Relaxed structures: I-42m Cu2CdSnTe4(101) on R-3m Bi2Te2Se(0001)

3 cells of Cu2CdSnTe4(101) on 8 of Bi2Te2Se(0001), with [11-1] along [10-10]; the film is strained by +1.3% and −1.6% in the plane and +0.1% along its normal. The learned potential PET-MAD placed the film on the substrate, for up to three pairs of terminations. DFT then relaxed up to 6 Å on each side of the interface, with the rest of the substrate held and the rest of the film rigid, and the same atoms of each slab alone.

The interface (48 Bi, 12 Cd, 24 Cu, 24 Se, 12 Sn and 96 Te atoms), relaxed in r2SCAN+rVV10:
216
Lattice="0 7.4588 0 -17.2252 0 0 0 0 64.8" pbc="T T F"
Te -17.217 0.005 6.6
Te -12.911 0.005 6.6
Te -8.604 0.005 6.6
Te -4.298 0.005 6.6
Te -15.064 3.734 6.6
Te -10.757 3.734 6.6
Te -6.451 3.734 6.6
Te -2.145 3.734 6.6
Bi -15.066 1.248 8.355
Bi -10.759 1.248 8.355
Bi -6.453 1.248 8.355
Bi -2.147 1.248 8.355
Bi -17.219 4.977 8.355
Bi -12.913 4.977 8.355
Bi -8.606 4.977 8.355
Bi -4.3 4.977 8.355
Se -17.221 2.49 10.206
Se -12.914 2.49 10.206
Se -8.608 2.49 10.206
Se -4.302 2.49 10.206
Se -15.068 6.219 10.206
Se -10.761 6.219 10.206
Se -6.455 6.219 10.206
Se -2.148 6.219 10.206
Bi -12.919 0 12.043
Bi -8.613 0 12.043
Bi -4.306 0 12.043
Bi 0 0 12.043
Bi -15.072 3.729 12.043
Bi -10.766 3.729 12.043
Bi -6.46 3.729 12.043
Bi -2.153 3.729 12.043
Te -15.072 1.243 13.801
Te -10.766 1.243 13.801
Te -6.46 1.243 13.801
Te -2.153 1.243 13.801
Te -12.919 4.973 13.801
Te -8.613 4.973 13.801
Te -4.306 4.973 13.801
Te 0 4.973 13.801
Te -12.919 2.486 16.906
Te -8.613 2.486 16.906
Te -4.306 2.486 16.906
Te 0 2.486 16.906
Te -15.072 6.216 16.906
Te -10.766 6.216 16.906
Te -6.46 6.216 16.906
Te -2.153 6.216 16.906
Bi -12.919 0 18.664
Bi -8.613 0 18.664
Bi -4.306 0 18.664
Bi 0 0 18.664
Bi -15.072 3.729 18.664
Bi -10.766 3.729 18.664
Bi -6.46 3.729 18.664
Bi -2.153 3.729 18.664
Se -15.072 1.243 20.511
Se -10.766 1.243 20.511
Se -6.46 1.243 20.511
Se -2.153 1.243 20.511
Se -12.919 4.973 20.511
Se -8.613 4.973 20.511
Se -4.306 4.973 20.511
Se 0 4.973 20.511
Bi -12.919 2.486 22.357
Bi -8.613 2.486 22.357
Bi -4.306 2.486 22.357
Bi 0 2.486 22.357
Bi -15.072 6.216 22.357
Bi -10.766 6.216 22.357
Bi -6.46 6.216 22.357
Bi -2.153 6.216 22.357
Te -12.919 0 24.116
Te -8.613 0 24.116
Te -4.306 0 24.116
Te 0 0 24.116
Te -15.072 3.729 24.116
Te -10.766 3.729 24.116
Te -6.46 3.729 24.116
Te -2.153 3.729 24.116
Te -15.072 1.243 27.221
Te -10.766 1.243 27.221
Te -6.46 1.243 27.221
Te -2.153 1.243 27.221
Te -12.919 4.973 27.221
Te -8.613 4.973 27.221
Te -4.306 4.973 27.221
Te 0 4.973 27.221
Bi -12.919 2.486 28.979
Bi -8.613 2.486 28.979
Bi -4.306 2.486 28.979
Bi 0 2.486 28.979
Bi -15.072 6.216 28.979
Bi -10.766 6.216 28.979
Bi -6.46 6.216 28.979
Bi -2.153 6.216 28.979
Se -12.905 0.003 30.819
Se -8.637 0.005 30.824
Se -15.088 3.708 30.836
Se -10.792 3.728 30.831
Se -6.449 3.715 30.819
Se -2.161 3.726 30.812
Se -4.294 7.441 30.832
Se -0.002 7.451 30.832
Bi -8.622 4.96 32.633
Bi -15.11 1.23 32.67
Bi -10.767 1.23 32.681
Bi -6.433 1.205 32.655
Bi -2.145 1.202 32.697
Bi -4.288 4.947 32.674
Bi -12.936 5.002 32.676
Bi -0.008 4.953 32.707
Te -4.319 2.444 34.436
Te -17.206 2.454 34.447
Te -12.954 2.519 34.407
Te -8.574 2.491 34.393
Te -10.764 6.191 34.429
Te -6.47 6.16 34.402
Te -15.109 6.188 34.468
Te -2.167 6.207 34.465
Te -13.072 0.456 37.322
Sn -10.674 2.275 37.251
Te -2.176 3.615 37.313
Sn -5.702 0.651 37.442
Te -8.553 0.074 37.45
Sn -0.03 5.069 37.981
Te -0.18 0.354 38.118
Te -6.04 3.387 38.15
Te -11.838 5.56 38.322
Cu -15.092 1.149 38.927
Cu -3.857 4.303 39.107
Cu -9.8 6.576 39.468
Te -15.787 3.59 39.82
Te -4.511 6.69 39.761
Te -10.12 1.605 40.035
Cd -1.975 0.373 40.368
Cd -7.564 2.806 40.387
Cd -13.578 5.2 40.461
Te -2.569 3.09 41.048
Te -13.989 0.443 41.131
Te -8.227 5.485 41.137
Cu -0.263 4.013 41.796
Cu -6.002 6.563 41.844
Cu -11.834 1.546 41.924
Te -6.645 1.43 42.664
Te -12.387 3.916 42.664
Te -0.904 6.403 42.664
Sn -15.776 0.343 43.24
Sn -4.292 2.829 43.24
Sn -10.034 5.315 43.24
Te -10.514 0.532 43.837
Te -16.255 3.018 43.837
Te -4.772 5.504 43.837
Cu -8.305 1.597 44.621
Cu -14.047 4.083 44.621
Cu -2.563 6.569 44.621
Te -3.238 1.449 45.423
Te -8.98 3.935 45.423
Te -14.722 6.422 45.423
Cd -12.321 0.349 46.008
Cd -0.838 2.835 46.008
Cd -6.579 5.322 46.008
Te -7.1 0.557 46.639
Te -12.842 3.044 46.639
Te -1.358 5.53 46.639
Cu -4.868 1.592 47.405
Cu -10.61 4.078 47.405
Cu -16.352 6.564 47.405
Te -16.969 1.455 48.219
Te -5.486 3.941 48.219
Te -11.227 6.427 48.219
Sn -8.874 0.368 48.796
Sn -14.616 2.854 48.796
Sn -3.132 5.34 48.796
Te -3.612 0.557 49.392
Te -9.354 3.043 49.392
Te -15.095 5.529 49.392
Cu -1.404 1.621 50.176
Cu -7.145 4.108 50.176
Cu -12.887 6.594 50.176
Te -13.562 1.474 50.978
Te -2.078 3.96 50.978
Te -7.82 6.446 50.978
Cd -5.42 0.374 51.563
Cd -11.161 2.86 51.563
Cd -16.903 5.347 51.563
Te -0.198 0.582 52.194
Te -5.94 3.068 52.194
Te -11.682 5.555 52.194
Cu -15.192 1.617 52.96
Cu -3.708 4.103 52.96
Cu -9.45 6.589 52.96
Te -10.075 1.48 53.758
Te -15.816 3.967 53.758
Te -4.333 6.453 53.758
Sn -2.002 0.404 54.344
Sn -7.743 2.89 54.344
Sn -13.485 5.376 54.344
Te -13.874 0.618 54.971
Te -2.391 3.104 54.971
Te -8.133 5.59 54.971
Cu -11.542 1.503 55.881
Cu -0.059 3.989 55.881
Cu -5.8 6.475 55.881
Te -6.473 1.521 56.411
Te -12.214 4.007 56.411
Te -0.731 6.494 56.411
Cd -16.054 1.176 56.681
Cd -4.57 3.662 56.681
Cd -10.312 6.148 56.681
Cu -8.71 1.375 57.419
Cu -14.452 3.861 57.419
Cu -2.969 6.347 57.419
Te -10.9 0.816 58.276
Te -16.642 3.302 58.276
Te -5.159 5.788 58.276

The strained slab of I-42m Cu2CdSnTe4(101) alone (12 Cd, 24 Cu, 12 Sn and 48 Te atoms), relaxed in r2SCAN+rVV10:
96
Lattice="0 7.4588 0 -17.2252 0 0 0 0 34.56" pbc="T T F"
Sn -10.607 2.03 6.775
Te -2.208 3.655 6.825
Te -8.576 7.15 6.819
Te -13.152 0.407 6.895
Sn -5.927 0.497 7.197
Te -0.243 0.337 7.828
Te -6.096 3.221 7.793
Sn -0.287 5.069 7.949
Te -11.876 5.548 7.871
Cu -15.121 1.068 8.585
Cu -3.902 4.171 8.696
Cu -9.855 6.61 9.017
Te -4.606 6.552 9.384
Te -15.783 3.561 9.459
Te -10.23 1.637 9.597
Cd -2.118 0.371 10.013
Cd -7.722 2.808 10.019
Cd -13.572 5.229 10.06
Te -2.627 3.085 10.697
Te -8.326 5.508 10.733
Te -14.024 0.454 10.794
Cu -0.306 4.048 11.39
Cu -11.873 1.595 11.537
Cu -6.102 6.577 11.478
Te -6.721 1.459 12.296
Te -12.463 3.945 12.296
Te -0.979 6.431 12.296
Sn -15.851 0.371 12.873
Sn -4.367 2.858 12.873
Sn -10.109 5.344 12.873
Te -10.589 0.56 13.47
Te -16.331 3.047 13.47
Te -4.847 5.533 13.47
Cu -8.381 1.625 14.254
Cu -14.122 4.111 14.254
Cu -2.639 6.598 14.254
Te -3.314 1.478 15.056
Te -9.055 3.964 15.056
Te -14.797 6.45 15.056
Cd -12.396 0.378 15.641
Cd -0.913 2.864 15.641
Cd -6.655 5.35 15.641
Te -7.175 0.586 16.272
Te -12.917 3.072 16.272
Te -1.433 5.559 16.272
Cu -4.944 1.62 17.038
Cu -10.685 4.106 17.038
Cu -16.427 6.593 17.038
Te -17.045 1.484 17.851
Te -5.561 3.97 17.851
Te -11.303 6.456 17.851
Sn -8.95 0.396 18.428
Sn -14.691 2.882 18.428
Sn -3.208 5.369 18.428
Te -3.687 0.585 19.025
Te -9.429 3.071 19.025
Te -15.171 5.558 19.025
Cu -1.479 1.65 19.809
Cu -7.221 4.136 19.809
Cu -12.963 6.622 19.809
Te -13.637 1.502 20.611
Te -2.154 3.989 20.611
Te -7.895 6.475 20.611
Cd -5.495 0.403 21.196
Cd -11.237 2.889 21.196
Cd -16.978 5.375 21.196
Te -0.274 0.611 21.827
Te -6.016 3.097 21.827
Te -11.757 5.583 21.827
Cu -15.267 1.645 22.593
Cu -3.784 4.131 22.593
Cu -9.525 6.618 22.593
Te -10.15 1.509 23.391
Te -15.892 3.995 23.391
Te -4.408 6.481 23.391
Sn -2.077 0.432 23.977
Sn -7.819 2.918 23.977
Sn -13.56 5.405 23.977
Te -13.95 0.646 24.604
Te -2.466 3.132 24.604
Te -8.208 5.619 24.604
Cu -11.617 1.531 25.514
Cu -0.134 4.018 25.514
Cu -5.876 6.504 25.514
Te -6.548 1.55 26.044
Te -12.29 4.036 26.044
Te -0.806 6.522 26.044
Cd -16.129 1.204 26.314
Cd -4.646 3.69 26.314
Cd -10.388 6.177 26.314
Cu -8.786 1.403 27.051
Cu -14.528 3.89 27.051
Cu -3.044 6.376 27.051
Te -10.976 0.844 27.909
Te -16.718 3.33 27.909
Te -5.234 5.817 27.909

The interface (48 Bi, 12 Cd, 24 Cu, 24 Se, 12 Sn and 96 Te atoms), relaxed in r2SCAN+rVV10:
216
Lattice="0 7.4588 0 -17.2252 0 0 0 0 64.8" pbc="T T F"
Te -17.217 0.005 6.799
Te -12.911 0.005 6.799
Te -8.604 0.005 6.799
Te -4.298 0.005 6.799
Te -15.064 3.734 6.799
Te -10.757 3.734 6.799
Te -6.451 3.734 6.799
Te -2.145 3.734 6.799
Bi -15.066 1.248 8.554
Bi -10.759 1.248 8.554
Bi -6.453 1.248 8.554
Bi -2.147 1.248 8.554
Bi -17.219 4.977 8.554
Bi -12.913 4.977 8.554
Bi -8.606 4.977 8.554
Bi -4.3 4.977 8.554
Se -17.221 2.49 10.405
Se -12.914 2.49 10.405
Se -8.608 2.49 10.405
Se -4.302 2.49 10.405
Se -15.068 6.219 10.405
Se -10.761 6.219 10.405
Se -6.455 6.219 10.405
Se -2.148 6.219 10.405
Bi -12.919 0 12.242
Bi -8.613 0 12.242
Bi -4.306 0 12.242
Bi 0 0 12.242
Bi -15.072 3.729 12.242
Bi -10.766 3.729 12.242
Bi -6.46 3.729 12.242
Bi -2.153 3.729 12.242
Te -15.072 1.243 14.001
Te -10.766 1.243 14.001
Te -6.46 1.243 14.001
Te -2.153 1.243 14.001
Te -12.919 4.973 14.001
Te -8.613 4.973 14.001
Te -4.306 4.973 14.001
Te 0 4.973 14.001
Te -12.919 2.486 17.105
Te -8.613 2.486 17.105
Te -4.306 2.486 17.105
Te 0 2.486 17.105
Te -15.072 6.216 17.105
Te -10.766 6.216 17.105
Te -6.46 6.216 17.105
Te -2.153 6.216 17.105
Bi -12.919 0 18.864
Bi -8.613 0 18.864
Bi -4.306 0 18.864
Bi 0 0 18.864
Bi -15.072 3.729 18.864
Bi -10.766 3.729 18.864
Bi -6.46 3.729 18.864
Bi -2.153 3.729 18.864
Se -15.072 1.243 20.71
Se -10.766 1.243 20.71
Se -6.46 1.243 20.71
Se -2.153 1.243 20.71
Se -12.919 4.973 20.71
Se -8.613 4.973 20.71
Se -4.306 4.973 20.71
Se 0 4.973 20.71
Bi -12.919 2.486 22.557
Bi -8.613 2.486 22.557
Bi -4.306 2.486 22.557
Bi 0 2.486 22.557
Bi -15.072 6.216 22.557
Bi -10.766 6.216 22.557
Bi -6.46 6.216 22.557
Bi -2.153 6.216 22.557
Te -12.919 0 24.316
Te -8.613 0 24.316
Te -4.306 0 24.316
Te 0 0 24.316
Te -15.072 3.729 24.316
Te -10.766 3.729 24.316
Te -6.46 3.729 24.316
Te -2.153 3.729 24.316
Te -15.072 1.243 27.42
Te -10.766 1.243 27.42
Te -6.46 1.243 27.42
Te -2.153 1.243 27.42
Te -12.919 4.973 27.42
Te -8.613 4.973 27.42
Te -4.306 4.973 27.42
Te 0 4.973 27.42
Bi -12.919 2.486 29.179
Bi -8.613 2.486 29.179
Bi -4.306 2.486 29.179
Bi 0 2.486 29.179
Bi -15.072 6.216 29.179
Bi -10.766 6.216 29.179
Bi -6.46 6.216 29.179
Bi -2.153 6.216 29.179
Se -0.029 0.043 30.987
Se -14.992 3.729 31.03
Se -10.78 3.685 30.978
Se -2.189 3.726 31.015
Se -6.445 3.755 31.028
Se -4.279 7.351 31.04
Se -8.678 0.031 31.058
Se -12.913 7.439 31.056
Bi -6.446 1.214 32.839
Bi -8.642 4.956 32.822
Bi -0.009 5 32.774
Bi -15.088 1.243 32.903
Bi -10.737 1.241 32.897
Bi -2.157 1.255 32.867
Bi -12.968 4.947 32.891
Bi -4.293 4.997 32.918
Te -8.519 2.45 34.569
Te -0.056 2.574 34.551
Te -15.086 6.168 34.598
Te -6.558 6.194 34.562
Te -2.058 6.218 34.606
Te -4.316 2.364 34.743
Te -13.041 2.483 34.745
Te -10.717 6.251 34.7
Cu -3.721 0.969 36.883
Cu -14.471 2.733 36.956
Cu -9.613 5.731 37.025
Te -16.046 0.843 37.304
Te -10.441 3.406 37.277
Te -4.527 6.096 37.28
Cd -13.836 7.252 38.432
Cd -8.225 2.393 38.451
Cd -2.398 4.944 38.463
Te -2.311 2.137 38.641
Te -8.14 7.027 38.597
Te -13.769 4.454 38.664
Cu -5.903 6.014 39.41
Cu -0.121 1.069 39.462
Cu -11.591 3.457 39.53
Te -6.507 3.64 40.239
Te -12.235 1.089 40.284
Te -0.741 6.162 40.304
Sn -4.162 2.161 40.78
Sn -15.646 4.648 40.78
Sn -9.898 7.104 40.807
Te -4.649 6.959 41.433
Te -16.109 2.003 41.466
Te -10.36 4.456 41.482
Cu -13.919 0.891 42.2
Cu -8.177 3.377 42.2
Cu -2.435 5.864 42.2
Te -8.851 1.038 43.002
Te -3.11 3.525 43.002
Te -14.593 6.011 43.002
Cd -0.709 2.138 43.587
Cd -12.193 4.625 43.587
Cd -6.451 7.111 43.587
Te -12.713 1.93 44.218
Te -6.971 4.416 44.218
Te -1.23 6.903 44.218
Cu -10.481 0.896 44.983
Cu -4.74 3.382 44.983
Cu -16.223 5.868 44.983
Te -5.357 1.033 45.797
Te -16.841 3.519 45.797
Te -11.099 6.005 45.797
Sn -14.487 2.12 46.374
Sn -8.746 4.606 46.374
Sn -3.004 7.093 46.374
Te -9.225 1.931 46.971
Te -3.484 4.417 46.971
Te -14.967 6.903 46.971
Cu -7.017 0.866 47.755
Cu -1.275 3.352 47.755
Cu -12.759 5.839 47.755
Te -1.95 1.014 48.557
Te -13.434 3.5 48.557
Te -7.692 5.986 48.557
Cd -11.033 2.114 49.142
Cd -5.291 4.6 49.142
Cd -16.775 7.086 49.142
Te -5.812 1.905 49.773
Te -0.07 4.392 49.773
Te -11.553 6.878 49.773
Cu -3.58 0.871 50.538
Cu -15.063 3.357 50.538
Cu -9.322 5.844 50.538
Te -15.681 1.008 51.352
Te -9.939 3.494 51.352
Te -4.197 5.98 51.352
Sn -7.586 2.095 51.929
Sn -1.844 4.581 51.929
Sn -13.328 7.068 51.929
Te -2.324 1.906 52.526
Te -13.807 4.392 52.526
Te -8.066 6.879 52.526
Cu -0.112 0.823 53.34
Cu -11.596 3.309 53.34
Cu -5.854 5.795 53.34
Te -12.298 0.948 54.135
Te -6.556 3.434 54.135
Te -0.815 5.921 54.135
Cd -4.101 2.17 54.741
Cd -15.584 4.656 54.741
Cd -9.842 7.142 54.741
Te -15.976 1.893 55.269
Te -10.235 4.379 55.269
Te -4.493 6.865 55.269
Cu -13.866 0.65 56.185
Cu -8.125 3.136 56.185
Cu -2.383 5.623 56.185
Sn -0.953 1.712 56.927
Sn -12.436 4.198 56.927
Sn -6.695 6.685 56.927
Te -8.921 0.867 57.164
Te -3.179 3.353 57.164
Te -14.662 5.84 57.164
Te -12.365 1.753 58.005
Te -6.623 4.239 58.005
Te -0.881 6.726 58.005

The strained slab of I-42m Cu2CdSnTe4(101) alone (12 Cd, 24 Cu, 12 Sn and 48 Te atoms), relaxed in r2SCAN+rVV10:
96
Lattice="0 7.4588 0 -17.2252 0 0 0 0 34.56" pbc="T T F"
Te -16.19 0.817 6.732
Te -10.449 3.298 6.73
Te -4.707 5.788 6.732
Cu -3.645 0.291 7.649
Cu -15.127 2.779 7.648
Cu -9.391 5.259 7.654
Cd -8.382 2.427 8.261
Cd -2.64 4.915 8.262
Cd -14.124 7.403 8.263
Te -2.27 2.067 8.619
Te -13.753 4.555 8.619
Te -8.014 7.037 8.619
Cu -17.132 0.943 9.111
Cu -11.388 3.431 9.11
Cu -5.649 5.914 9.111
Te -12.262 1.107 10.041
Te -6.521 3.59 10.04
Te -0.778 6.078 10.04
Sn -4.195 2.105 10.66
Sn -15.678 4.592 10.659
Sn -9.938 7.079 10.66
Te -16.128 1.912 11.256
Te -10.386 4.399 11.256
Te -4.645 6.884 11.255
Cu -13.919 0.868 12.025
Cu -8.177 3.354 12.025
Cu -2.436 5.84 12.025
Te -8.852 1.015 12.827
Te -3.11 3.501 12.827
Te -14.594 5.987 12.827
Cd -0.71 2.115 13.412
Cd -12.193 4.601 13.412
Cd -6.451 7.087 13.412
Te -12.714 1.907 14.043
Te -6.972 4.393 14.043
Te -1.23 6.879 14.043
Cu -10.482 0.872 14.809
Cu -4.74 3.359 14.809
Cu -16.224 5.845 14.809
Te -5.358 1.009 15.623
Te -16.841 3.496 15.623
Te -11.1 5.982 15.623
Sn -14.488 2.097 16.2
Sn -8.746 4.583 16.2
Sn -3.004 7.069 16.2
Te -9.226 1.907 16.797
Te -3.484 4.394 16.797
Te -14.968 6.88 16.797
Cu -7.018 0.843 17.58
Cu -1.276 3.329 17.58
Cu -12.759 5.815 17.58
Te -1.95 0.99 18.382
Te -13.434 3.476 18.382
Te -7.692 5.963 18.382
Cd -11.033 2.09 18.967
Cd -5.292 4.576 18.967
Cd -16.775 7.063 18.967
Te -5.812 1.882 19.598
Te -0.07 4.368 19.598
Te -11.554 6.854 19.598
Cu -3.58 0.848 20.364
Cu -15.064 3.334 20.364
Cu -9.322 5.82 20.364
Te -15.681 0.984 21.178
Te -9.94 3.471 21.178
Te -4.198 5.957 21.178
Sn -7.586 2.072 21.755
Sn -1.845 4.558 21.755
Sn -13.328 7.044 21.755
Te -2.324 1.883 22.352
Te -13.808 4.369 22.352
Te -8.066 6.855 22.352
Cu -0.113 0.799 23.165
Cu -11.596 3.285 23.165
Cu -5.855 5.772 23.165
Te -12.299 0.925 23.961
Te -6.557 3.411 23.961
Te -0.815 5.897 23.961
Cd -4.101 2.146 24.566
Cd -15.585 4.632 24.566
Cd -9.843 7.119 24.566
Te -15.977 1.869 25.094
Te -10.235 4.355 25.094
Te -4.493 6.842 25.094
Cu -13.867 0.627 26.01
Cu -8.125 3.113 26.01
Cu -2.383 5.599 26.01
Sn -0.953 1.689 26.753
Sn -12.437 4.175 26.753
Sn -6.695 6.661 26.753
Te -8.921 0.844 26.989
Te -3.179 3.33 26.989
Te -14.663 5.816 26.989
Te -12.365 1.73 27.831
Te -6.624 4.216 27.831
Te -0.882 6.702 27.831
